Relaxed surfaces of MnFe2B (Pnma)

Miller indices refer to the conventional cell with roughly a = 5.4 Å, b = 6.7 Å, c = 4.4 Å. A slab's termination, or an adsorbate's site, needn't be the most stable one. Unless it was free, the lattice is the bulk crystal's, which may come from another functional.

A (110) slab (12 B, 24 Fe and 12 Mn atoms, net moment 96.4 μB), relaxed in r2SCAN:
48
Lattice="4.4018 0 0 0 8.7177 0 0 0 26.1724" pbc="T T F"
Fe 0.579 0.193 7.194
B 1.771 1.878 7.348
Fe 1.619 3.932 7.646
Mn 1.72 6.618 7.595
Mn 3.858 2.464 7.781
Fe 3.871 5.117 7.793
B 4.003 7.191 8.166
Fe 2.74 0.201 8.275
Fe 1.592 2.046 9.354
B 0.374 3.761 9.359
Mn 0.506 8.455 9.735
Fe 0.607 5.81 9.786
Fe 2.805 6.953 9.923
Mn 2.739 4.307 9.954
B 2.558 0.265 10.389
Fe 3.796 2 10.446
Fe 0.6 3.861 11.444
B 1.841 5.582 11.49
Mn 1.674 1.563 11.914
Fe 1.605 7.628 11.933
Fe 3.807 0.051 12.081
Mn 3.88 6.115 12.113
B 4.038 2.099 12.535
Fe 2.799 3.822 12.583
Fe 1.603 5.687 13.589
B 0.364 7.41 13.638
Fe 0.595 0.74 14.092
Mn 0.522 3.394 14.06
Fe 2.797 1.88 14.239
Mn 2.727 7.946 14.258
B 2.561 3.927 14.683
Fe 3.801 5.648 14.728
Fe 0.605 7.508 15.726
B 1.844 0.526 15.783
Fe 1.596 2.556 16.249
Mn 1.663 5.202 16.219
Mn 3.896 1.054 16.437
Fe 3.795 3.699 16.386
B 4.028 5.748 16.813
Fe 2.81 7.463 16.819
Fe 1.662 0.59 17.897
B 0.399 2.317 18.006
Fe 0.53 4.392 18.38
Mn 0.544 7.045 18.391
Fe 2.783 5.577 18.526
Mn 2.681 2.891 18.577
B 2.63 7.631 18.824
Fe 3.822 0.598 18.979

A (101) slab (12 B, 24 Fe and 12 Mn atoms, net moment 98.5 μB), relaxed in r2SCAN:
48
Lattice="6.6498 0 0 0 7.1522 0 0 0 24.0406" pbc="T T F"
Mn 4.987 3.142 7.151
Mn 1.662 6.405 7.396
Fe 3.724 0.847 7.525
Fe 6.251 0.847 7.525
B 1.662 4.375 7.993
B 1.662 1.234 8.358
Fe 3.678 5.192 8.361
Fe 6.297 5.192 8.361
Fe 0.403 2.89 8.642
Fe 2.922 2.89 8.642
B 4.987 6.845 8.732
B 4.987 3.782 9.253
Fe 0.382 0.067 9.627
Fe 2.943 0.067 9.627
Mn 4.987 1.648 9.773
Mn 1.662 5.002 10.006
Mn 4.987 5.825 10.612
Mn 1.662 2.054 10.762
Fe 3.706 3.607 10.94
Fe 6.269 3.607 10.94
B 1.662 7.082 11.319
Fe 3.705 0.767 11.867
Fe 6.269 0.767 11.867
B 1.662 3.941 11.896
B 4.987 2.452 12.145
Fe 0.381 5.626 12.174
Fe 2.944 5.626 12.174
B 4.987 6.463 12.722
Fe 0.381 2.786 13.101
Fe 2.944 2.786 13.101
Mn 4.987 4.339 13.278
Mn 1.662 0.568 13.429
Mn 4.987 1.391 14.035
Mn 1.662 4.745 14.268
Fe 3.707 6.326 14.414
Fe 6.268 6.326 14.414
B 1.662 2.611 14.787
B 1.662 6.7 15.308
Fe 3.728 3.503 15.398
Fe 6.247 3.503 15.398
Fe 0.353 1.201 15.68
Fe 2.972 1.201 15.68
B 4.987 5.159 15.683
B 4.987 2.017 16.047
Fe 0.399 5.546 16.516
Fe 2.926 5.546 16.516
Mn 4.987 7.14 16.644
Mn 1.662 3.251 16.89

A (111) slab (16 B, 32 Fe and 16 Mn atoms, net moment 130.9 μB), relaxed in r2SCAN:
64
Lattice="7.1522 0 0 2.709 7.5004 0 0 0 26.4684" pbc="T T F"
Fe 2.069 0.835 7.378
Mn 4.793 5.776 7.533
Fe 6.294 3.538 7.583
Fe 2.716 7.245 7.874
B 7.461 1.879 8.032
Fe 1.925 3.233 8.27
Mn 7.81 5.514 8.321
B 3.389 1.82 8.584
B 2.806 5.245 8.675
Mn 5.515 1.401 8.931
Fe 4.246 3.713 8.945
Fe 6.217 7.298 9.248
B 5.908 5.022 9.263
Mn 1.316 1.083 9.759
Fe 7.073 3.315 9.761
Fe 4.236 6.02 10.074
Fe 9.11 6.837 10.162
Fe 3.572 2.041 10.613
Mn 2.176 4.302 10.614
Fe 7.058 5.606 10.908
B 4.7 0.328 10.986
Fe 6.377 1.603 11.409
Mn 5.108 3.941 11.388
B 0.675 0.069 11.548
B 7.224 3.692 11.849
Fe 1.525 2.165 12.022
Mn 5.517 7.333 12.003
B 3.201 3.426 12.36
Fe 3.541 5.667 12.451
Mn 8.441 6.952 12.724
Fe 4.376 1.728 12.845
Fe 8.676 4.427 13.179
Fe 6.388 5.236 13.29
Fe 0.826 0.434 13.623
Mn 6.622 2.711 13.744
Fe 4.37 3.996 14.018
B 4.711 6.237 14.108
Fe 6.386 7.498 14.447
Mn 2.395 2.33 14.465
B 7.84 5.971 14.62
B 4.528 2.094 14.92
Fe 5.978 0.56 15.059
Mn 2.803 5.722 15.081
B 7.655 1.835 15.483
Fe 8.005 4.057 15.561
Fe 1.63 0.121 15.855
Mn 5.736 5.361 15.854
Fe 5.954 2.826 16.307
Fe 3.676 3.642 16.394
Mn 3.886 1.08 16.71
Fe 7.99 6.348 16.708
Fe 1.695 2.365 17.221
B 2.004 4.64 17.206
Mn 6.839 0.762 17.537
Fe 3.665 5.95 17.524
B 5.106 4.417 17.793
B 1.813 0.343 17.885
Mn 7.254 4.149 18.148
Fe 5.987 6.43 18.198
B 4.893 0.284 18.436
Fe 5.195 2.418 18.594
Mn 3.118 3.887 18.935
Fe 8.77 6.125 18.885
Fe 3.133 1.327 19.09

A (201) slab (20 B, 40 Fe and 20 Mn atoms, net moment 161 μB), relaxed in r2SCAN:
80
Lattice="6.6498 0 0 0 10.4537 0 0 0 25.8263" pbc="T T F"
Mn 4.987 7.989 7.123
B 4.987 1.494 7.456
B 1.662 9.441 7.613
Fe 3.66 10.291 7.629
Fe 6.315 10.291 7.629
Mn 4.987 3.671 7.751
Fe 0.317 2.131 8.172
Fe 3.008 2.131 8.172
Fe 3.721 5.949 8.22
Fe 6.254 5.949 8.22
Mn 1.662 4.378 8.638
Fe 0.408 8.215 8.631
Fe 2.917 8.215 8.631
B 1.662 6.573 8.94
B 4.987 9.244 8.925
Mn 1.662 0.252 9.234
Mn 4.987 1.156 9.539
B 4.987 5.206 9.733
B 1.662 2.532 9.784
Fe 3.704 3.539 10.028
Fe 6.271 3.539 10.028
Mn 4.987 7.394 10.099
Fe 0.382 5.872 10.486
Fe 2.943 5.872 10.486
Fe 3.705 9.633 10.57
Fe 6.27 9.633 10.57
Mn 1.662 8.105 10.906
Fe 0.377 1.485 11.074
Fe 2.948 1.485 11.074
B 4.987 2.472 11.318
B 1.662 10.263 11.349
Mn 1.662 3.858 11.57
Mn 4.987 4.894 11.888
B 1.662 6.289 12.136
B 4.987 8.929 12.084
Fe 3.713 7.259 12.398
Fe 6.261 7.259 12.398
Mn 4.987 0.634 12.508
Fe 0.384 9.566 12.868
Fe 2.941 9.566 12.868
Fe 3.709 2.889 12.958
Fe 6.266 2.889 12.958
Mn 1.662 1.367 13.318
Fe 0.388 5.195 13.428
Fe 2.937 5.195 13.428
B 1.662 3.526 13.742
B 4.987 6.166 13.69
Mn 1.662 7.56 13.939
Mn 4.987 8.597 14.256
B 4.987 2.192 14.477
B 1.662 9.983 14.509
Fe 3.702 0.516 14.752
Fe 6.273 0.516 14.752
Mn 4.987 4.35 14.921
Fe 0.38 2.821 15.257
Fe 2.945 2.821 15.257
Fe 3.707 6.583 15.34
Fe 6.268 6.583 15.34
Mn 1.662 5.06 15.727
Fe 0.379 8.916 15.799
Fe 2.946 8.916 15.799
B 4.987 9.922 16.042
B 1.662 7.248 16.093
Mn 1.662 0.845 16.287
Mn 4.987 1.749 16.593
B 1.662 3.21 16.902
B 4.987 5.882 16.886
Fe 3.733 4.24 17.196
Fe 6.242 4.24 17.196
Mn 4.987 8.077 17.189
Fe 0.396 6.506 17.607
Fe 2.929 6.506 17.607
Fe 3.642 10.324 17.655
Fe 6.333 10.324 17.655
Mn 1.662 8.783 18.076
Fe 0.335 2.163 18.197
Fe 2.99 2.163 18.197
B 4.987 3.014 18.213
B 1.662 0.507 18.37
Mn 1.662 4.466 18.703

A (301) slab (28 B, 56 Fe and 28 Mn atoms, net moment 226.3 μB), relaxed in r2SCAN:
112
Lattice="6.6498 0 0 0 14.3582 0 0 0 25.419" pbc="T T F"
B 4.987 2.314 7.232
Mn 4.987 4.539 7.186
Fe 3.705 6.852 7.305
Fe 6.27 6.852 7.305
Fe 0.266 9.241 7.306
Fe 3.058 9.241 7.306
Mn 1.662 11.639 7.463
B 4.987 10.195 7.559
Mn 4.987 12.584 7.615
Fe 3.665 0.695 7.663
Fe 6.309 0.695 7.663
Fe 0.311 3.059 7.84
Fe 3.014 3.059 7.84
B 1.662 7.68 7.84
B 1.662 14.145 7.781
Mn 1.662 5.397 7.905
B 4.987 6.363 8.883
Mn 4.987 8.562 8.916
Fe 3.694 10.867 9.008
Fe 6.281 10.867 9.008
Fe 0.384 13.236 9.077
Fe 2.941 13.236 9.077
B 4.987 14.23 9.13
Mn 1.662 1.361 9.178
Mn 4.987 2.338 9.342
B 1.662 3.743 9.345
Fe 3.7 4.775 9.428
Fe 6.275 4.775 9.428
Fe 0.398 7.162 9.511
Fe 2.926 7.162 9.511
Mn 1.662 9.436 9.557
B 1.662 11.654 9.692
B 4.987 10.45 10.611
Fe 3.707 0.571 10.697
Fe 6.267 0.571 10.697
Mn 4.987 12.652 10.654
Fe 0.381 2.92 10.798
Fe 2.944 2.92 10.798
B 4.987 3.933 10.879
Mn 1.662 5.332 10.904
Mn 4.987 6.411 11.046
B 1.662 7.846 11.067
Fe 3.709 8.849 11.163
Fe 6.266 8.849 11.163
Fe 0.385 11.198 11.286
Fe 2.94 11.198 11.286
Mn 1.662 13.478 11.314
B 1.662 1.32 11.359
B 4.987 0.123 12.315
Mn 4.987 2.325 12.371
Fe 3.709 4.615 12.437
Fe 6.266 4.615 12.437
Fe 0.387 6.968 12.505
Fe 2.938 6.968 12.505
B 4.987 7.97 12.591
Mn 1.662 9.392 12.631
Mn 4.987 10.472 12.788
B 1.662 11.893 12.828
Fe 3.712 12.895 12.914
Fe 6.263 12.895 12.914
Fe 0.384 0.89 12.982
Fe 2.941 0.89 12.982
Mn 1.662 3.18 13.048
B 1.662 5.382 13.104
B 4.987 4.185 14.06
Mn 4.987 6.385 14.106
Fe 3.71 8.666 14.133
Fe 6.265 8.666 14.133
Fe 0.384 11.014 14.256
Fe 2.941 11.014 14.256
B 4.987 12.017 14.352
Mn 1.662 13.453 14.373
Mn 4.987 0.173 14.515
B 1.662 1.572 14.54
Fe 3.706 2.585 14.621
Fe 6.269 2.585 14.621
Fe 0.382 4.935 14.722
Fe 2.942 4.935 14.722
Mn 1.662 7.211 14.765
B 1.662 9.414 14.808
B 4.987 8.21 15.727
Mn 4.987 10.428 15.862
Fe 3.723 12.701 15.908
Fe 6.251 12.701 15.908
Fe 0.375 0.73 15.991
Fe 2.95 0.73 15.991
B 4.987 1.762 16.074
Mn 1.662 3.167 16.077
Mn 4.987 4.144 16.241
B 1.662 5.634 16.289
Fe 3.709 6.627 16.342
Fe 6.266 6.627 16.342
Fe 0.369 8.997 16.411
Fe 2.956 8.997 16.411
Mn 1.662 11.302 16.503
B 1.662 13.501 16.536
Mn 4.987 0.108 17.514
Fe 3.636 2.446 17.579
Fe 6.339 2.446 17.579
B 4.987 5.719 17.638
B 4.987 12.183 17.579
Fe 0.34 4.81 17.756
Fe 2.984 4.81 17.756
Mn 1.662 7.279 17.804
B 1.662 9.668 17.86
Mn 4.987 8.224 17.956
Fe 3.591 10.622 18.113
Fe 6.383 10.622 18.113
Fe 0.38 13.011 18.114
Fe 2.945 13.011 18.114
Mn 1.662 0.967 18.233
B 1.662 3.191 18.187

A (210) slab (20 B, 40 Fe and 20 Mn atoms, net moment 162.3 μB), relaxed in r2SCAN:
80
Lattice="4.4018 0 0 0 14.445 0 0 0 26.7773" pbc="T T F"
Fe 2.561 2.062 7.253
Fe 4.041 9.285 7.253
Mn 0.453 3.649 7.486
Mn 1.748 10.871 7.486
Fe 1.574 5.955 7.691
Fe 0.627 13.177 7.691
B 2.596 4.006 8.1
B 4.007 11.228 8.1
B 1.852 0.368 8.312
B 0.349 7.59 8.312
Fe 3.807 5.66 8.723
Fe 2.796 12.883 8.723
Mn 3.939 0.757 8.918
Mn 2.664 7.979 8.918
Fe 1.61 2.233 9.314
Fe 0.591 9.456 9.314
Fe 3.793 3.274 9.746
Fe 2.809 10.497 9.746
Mn 1.669 4.773 9.981
Mn 0.532 11.995 9.981
Fe 0.597 7.098 10.285
Fe 1.604 14.321 10.285
B 0.346 1.498 10.832
B 4.031 5.085 10.764
B 1.855 8.72 10.832
B 2.571 12.308 10.764
Fe 2.797 6.715 11.331
Fe 3.806 13.938 11.331
Mn 2.723 1.822 11.581
Mn 3.88 9.045 11.581
Fe 0.593 3.329 11.855
Fe 1.608 10.551 11.855
Fe 2.792 4.37 12.323
Fe 3.81 11.593 12.323
Mn 0.525 5.871 12.602
Mn 1.676 13.094 12.602
Fe 0.592 0.98 12.853
Fe 1.609 8.202 12.853
B 1.835 2.606 13.416
B 2.567 6.194 13.361
B 0.366 9.829 13.416
B 4.036 13.416 13.361
Fe 2.793 0.598 13.924
Fe 3.81 7.82 13.924
Mn 3.877 2.929 14.175
Mn 2.726 10.151 14.175
Fe 1.609 4.429 14.454
Fe 0.591 11.652 14.454
Fe 3.809 5.471 14.922
Fe 2.794 12.694 14.922
Mn 1.679 6.978 15.196
Mn 0.522 14.2 15.196
Fe 1.605 2.085 15.447
Fe 0.596 9.307 15.447
B 2.546 0.079 15.946
B 4.056 7.302 15.946
B 0.37 3.715 16.013
B 1.83 10.937 16.013
Fe 3.805 1.701 16.492
Fe 2.798 8.924 16.492
Mn 2.732 4.027 16.796
Mn 3.87 11.25 16.796
Fe 0.609 5.526 17.032
Fe 1.592 12.748 17.032
Fe 2.791 6.566 17.463
Fe 3.811 13.789 17.463
Mn 1.738 0.821 17.86
Mn 0.463 8.043 17.86
Fe 0.595 3.14 18.054
Fe 1.606 10.362 18.054
B 4.053 1.209 18.466
B 2.55 8.432 18.466
B 1.806 4.794 18.678
B 0.395 12.017 18.678
Fe 2.828 2.845 19.086
Fe 3.775 10.068 19.086
Mn 3.949 5.151 19.291
Mn 2.654 12.374 19.291
Fe 1.841 6.738 19.524
Fe 0.36 13.96 19.524
